Relaxed crystal structures

Sr2MnGeO6 (Fm-3m), relaxed in r2SCAN+U:
{"group": "Fm-3m", "cell": {"a": 7.609}, "sites": [["Sr", "8c", 0.25, 0.25, 0.25], ["Mn", "4a", 0, 0, 0], ["Ge", "4b", 0.5, 0.5, 0.5], ["O", "24e", 0.2509, 0, 0]]}

Sr2MnPoO6 (Fm-3m), relaxed in r2SCAN+U:
{"group": "Fm-3m", "cell": {"a": 8.133}, "sites": [["Sr", "8c", 0.25, 0.25, 0.25], ["Mn", "4a", 0, 0, 0], ["Po", "4b", 0.5, 0.5, 0.5], ["O", "24e", 0.235, 0, 0]]}

Sr2MnSbO6 (C2/m), relaxed in r2SCAN+U:
{"group": "C2/m", "cell": {"a": 9.88, "b": 5.496, "c": 5.526, "beta": 123.21}, "sites": [["Sr", "4i", 0.2515, 0, 0.7603], ["Mn", "2a", 0, 0, 0], ["Sb", "2d", 0, 0.5, 0.5], ["O", "4i", 0.2665, 0, 0.3193], ["O", "8j", 0.0301, 0.2462, 0.7843]]}

Pb2MnTeO6 (C2/m), relaxed in r2SCAN+U:
{"group": "I2/m", "cell": {"a": 5.808, "b": 5.716, "c": 8.036, "beta": 89.29}, "sites": [["Pb", "4i", 0.4887, 0, 0.2474], ["Mn", "2a", 0, 0, 0], ["Te", "2c", 0, 0, 0.5], ["O", "4i", 0.9393, 0, 0.2644], ["O", "8j", 0.2678, 0.2603, 0.0368]]}
